Relaxed surfaces of BeSiAs2 (Pna21)

Miller indices refer to the conventional cell with roughly a = 13.0 Å, b = 7.5 Å, c = 6.2 Å. A slab's termination, or an adsorbate's site, needn't be the most stable one. Unless it was free, the lattice is the bulk crystal's, which may come from another functional.

A (110) slab (32 As, 16 Be and 16 Si atoms), relaxed in r2SCAN:
64
Lattice="6.2074 0 0 0 15.0059 0 0 0 24.8772" pbc="T T F"
As 0.787 1.9 6.829
As 0.795 5.635 6.819
As 0.755 9.421 6.836
As 0.745 13.088 6.899
Be 2.806 9.379 7.442
Be 2.874 1.89 7.48
Be 2.88 5.644 7.488
Si 2.898 13.12 7.544
As 3.889 3.757 8.036
Si 0.097 7.549 8.033
As 3.886 7.528 7.999
As 4.013 11.163 8.03
Si 0.122 0.034 8.088
As 3.932 0.076 8.094
Si 0.092 3.785 8.087
Be 0.11 11.184 8.058
Si 3.103 7.498 10.242
As 0.754 11.167 10.222
As 0.867 0.065 10.336
Si 3.111 3.773 10.291
As 0.737 7.503 10.33
Si 3.124 11.234 10.285
Be 3.125 14.981 10.28
As 0.743 3.752 10.357
As 3.972 1.813 11.314
Be 0.026 5.634 11.327
Be 0.034 9.369 11.345
Si 0.042 13.101 11.342
Be 0.033 1.891 11.35
As 3.969 5.646 11.434
As 3.973 9.355 11.432
As 3.872 13.177 11.394
As 0.869 5.651 13.446
As 0.865 9.36 13.444
As 0.769 1.828 13.483
Si 3.145 1.905 13.535
Be 3.137 5.637 13.532
Be 3.129 9.372 13.55
Be 3.136 13.115 13.527
As 0.868 13.193 13.563
As 3.841 7.503 14.547
As 3.847 11.254 14.52
As 3.971 14.941 14.541
Be 0.021 0.024 14.597
Si 0.02 3.771 14.593
Si 6.207 7.508 14.636
Si 0.007 11.232 14.586
As 3.858 3.838 14.655
As 0.909 3.843 16.847
Be 3.214 3.821 16.819
Si 3.201 7.457 16.845
As 0.785 11.249 16.842
Si 3.195 11.221 16.79
As 0.828 14.929 16.783
Si 3.226 14.972 16.789
As 0.783 7.478 16.878
Si 6.002 1.886 17.333
Be 5.91 5.627 17.436
Be 5.983 9.362 17.389
Be 5.978 13.116 17.397
As 3.849 1.918 17.978
As 3.858 5.585 18.041
As 3.891 13.106 18.049
As 3.899 9.371 18.058

A (010) slab (32 As, 16 Be and 16 Si atoms), relaxed in r2SCAN:
64
Lattice="6.2074 0 0 0 12.9911 0 0 0 29.0528" pbc="T T F"
As 0.795 1.117 6.926
As 3.957 11.777 6.877
Si 2.964 0.721 7.528
Be 6.047 12.189 7.494
As 0.787 4.446 8.72
As 3.873 8.51 8.749
As 0.786 10.742 8.836
Si 0.11 2.206 8.913
As 3.931 2.257 8.915
Si 3.194 10.703 8.908
Be 2.877 4.128 9.292
Be 5.93 8.849 9.272
As 3.858 5.485 10.707
As 0.865 7.593 10.683
Be 3.147 7.645 10.702
Be 3.124 1.073 10.771
Si 0.034 5.378 10.751
Si 0.015 11.898 10.767
As 3.852 11.945 10.832
As 0.865 1.115 10.869
As 3.964 2.158 12.582
Si 0.013 8.648 12.634
As 3.85 8.711 12.563
Be 3.131 10.828 12.646
Be 0.024 2.194 12.66
As 0.744 4.307 12.721
Si 3.115 4.374 12.665
As 0.862 10.863 12.716
As 3.961 11.903 14.444
As 0.753 1.07 14.462
Si 3.128 1.118 14.546
Be 0.018 5.44 14.511
Si 3.128 7.614 14.506
Be 0.018 11.936 14.542
As 3.961 5.407 14.609
As 0.753 7.565 14.591
As 0.862 4.367 16.336
As 0.744 10.802 16.332
Si 0.013 2.153 16.419
Be 3.131 4.333 16.407
Be 0.024 8.689 16.393
Si 3.115 10.87 16.388
As 3.85 2.215 16.49
As 3.964 8.654 16.47
As 3.852 5.45 18.221
As 0.865 7.611 18.183
Si 0.015 5.402 18.286
Be 3.124 7.568 18.282
Si 0.034 11.874 18.302
As 3.858 11.98 18.345
As 0.865 1.097 18.37
Be 3.147 1.15 18.351
Be 5.93 2.353 19.781
Be 2.877 10.624 19.76
Si 3.194 4.207 20.145
Si 0.11 8.702 20.14
As 3.931 8.752 20.138
As 0.786 4.246 20.217
As 3.873 2.014 20.304
As 0.787 10.942 20.333
Si 2.964 7.217 21.524
Be 6.047 5.694 21.559
As 0.795 7.613 22.127
As 3.957 5.281 22.176

A (120) slab (48 As, 24 Be and 24 Si atoms), relaxed in r2SCAN with the first 48 atoms held:
96
Lattice="6.2074 0 0 0 27.0459 0 0 0 27.2457" pbc="T T F"
Be 0 5.733 11.209
As 3.835 19.246 11.162
As 3.941 5.715 11.311
Si 0.002 19.239 11.252
As 0.727 11.382 11.471
Si 3.1 11.447 11.518
Be 3.104 24.954 11.532
As 0.835 25.021 11.577
As 3.831 22.906 12.049
Be 0 9.374 12.127
Si 6.204 22.875 12.123
As 3.939 9.341 12.201
As 0.731 1.524 12.375
Si 3.105 1.577 12.448
Be 3.104 15.063 12.421
As 0.837 15.133 12.497
Si 0.002 12.988 13.017
Be 0 26.548 13.045
As 3.941 26.478 12.969
As 3.835 13.042 13.091
As 0.835 5.225 13.265
Be 3.104 5.192 13.339
Si 3.1 18.736 13.342
As 0.727 18.706 13.417
Si 6.204 3.118 13.948
As 3.939 16.59 13.889
Be 0 16.657 13.933
As 3.831 3.184 13.995
As 0.837 8.851 14.155
Si 3.105 22.372 14.214
Be 3.104 8.832 14.257
As 0.731 22.366 14.304
As 3.835 6.766 14.769
Be 0 20.299 14.817
Si 0.002 6.759 14.859
As 3.941 20.28 14.918
Be 3.104 12.474 15.14
As 0.727 25.948 15.078
Si 3.1 26.013 15.125
As 0.835 12.541 15.184
As 3.831 10.426 15.656
Si 6.204 10.395 15.731
Be 0 23.939 15.735
As 3.939 23.906 15.808
Be 3.104 2.583 16.029
As 0.731 16.09 15.983
As 0.837 2.653 16.105
Si 3.105 16.143 16.056
As 0.822 6.863 6.85
As 3.869 4.629 7.533
Be 2.913 6.631 7.551
As 0.732 10.528 7.738
Si 6.032 5.182 8.013
Be 2.781 10.327 8.333
As 3.862 8.399 8.435
Si 0.064 8.455 8.502
As 0.71 14.036 8.678
As 3.989 11.913 9.319
Si 2.859 13.921 9.322
Be 0.084 11.929 9.379
As 0.727 17.754 9.536
Si 3.189 4.111 9.745
As 0.799 4.079 9.757
As 3.842 1.905 10.205
Be 2.81 17.576 10.174
Si 0.089 15.64 10.31
As 3.898 15.684 10.326
As 0.739 21.345 10.478
Be 5.93 2.393 10.631
Si 3.091 7.808 10.61
As 0.72 7.795 10.694
Be 2.833 21.208 11.094
Si 5.935 0.627 16.186
As 3.956 13.995 16.554
Be 0.006 14.076 16.637
Be 2.782 19.487 16.624
As 3.754 0.522 16.776
As 0.762 6.177 17.023
Si 3.182 6.152 16.983
As 0.725 19.974 16.977
Be 5.861 4.254 17.105
Si 0.072 17.828 17.478
As 3.869 17.799 17.573
As 3.806 4.031 17.652
Si 3.178 9.824 17.846
As 0.769 9.847 17.914
Be 5.961 7.883 17.969
As 3.879 7.721 18.625
As 0.81 13.428 18.737
Si 3.198 13.461 18.73
Be 5.956 11.529 18.896
Be 2.921 16.758 19.256
As 3.869 11.353 19.519
Si 6.052 15.293 19.643
As 0.833 17.336 19.728
As 3.882 15.068 20.329

A (100) slab (16 As, 8 Be and 8 Si atoms), relaxed in r2SCAN:
32
Lattice="6.2074 0 0 0 7.5105 0 0 0 24.7903" pbc="T T F"
As 3.846 7.442 6.809
As 3.837 3.811 6.871
Be 5.901 7.491 7.404
Si 5.985 3.738 7.506
As 0.822 1.777 8.038
Si 3.231 1.809 7.986
As 0.9 5.707 8.005
Be 3.209 5.682 8.043
Be 0.006 1.908 10.222
As 3.861 5.714 10.21
As 3.96 1.818 10.252
Si 0.024 5.633 10.257
Be 3.142 0.02 11.32
As 0.873 0.084 11.263
As 0.764 3.694 11.349
Si 3.139 3.757 11.305
As 3.868 7.45 13.441
Si 0.035 0.001 13.485
Be 0.039 3.776 13.47
As 3.976 3.839 13.527
Si 3.128 1.877 14.533
As 0.857 5.573 14.538
As 0.757 1.959 14.58
Be 3.11 5.663 14.569
Be 0.105 1.926 16.747
As 4.004 1.951 16.785
As 3.926 5.533 16.752
Si 0.127 5.564 16.804
Si 2.881 7.493 17.284
Be 2.797 3.735 17.386
As 0.733 0.055 17.919
As 0.743 3.687 17.981
